Relaxed structures: I41md NbAs(001) on P213 RuSi(100)

2 cells of NbAs(001) on 1 of RuSi(100), with [110] along [010]; the film is strained by −3.7% and −3.7% in the plane and +4.2% along its normal. The learned potential PET-MAD placed the film on the substrate, for up to three pairs of terminations. DFT then relaxed up to 6 Å on each side of the interface, with the rest of the substrate held and the rest of the film rigid, and the same atoms of each slab alone.

The strained slab of I41md NbAs(001) alone (8 As and 8 Nb atoms), relaxed in r2SCAN+rVV10:
16
Lattice="4.7012 0 0 0 4.7012 0 0 0 23.04" pbc="T T F"
Nb 3.526 1.665 6.441
Nb 1.175 4.015 6.441
As 1.175 1.665 7.397
As 3.526 4.015 7.397
Nb 2.351 0.489 9.377
Nb 0 2.84 9.377
As 0 0.489 10.445
As 2.351 2.84 10.445
Nb 1.175 1.665 12.438
Nb 3.526 4.015 12.438
As 3.525 1.663 13.487
As 1.175 4.014 13.487
Nb 4.7 0.485 15.485
Nb 2.349 2.836 15.485
As 2.347 0.485 16.515
As 4.697 2.835 16.515
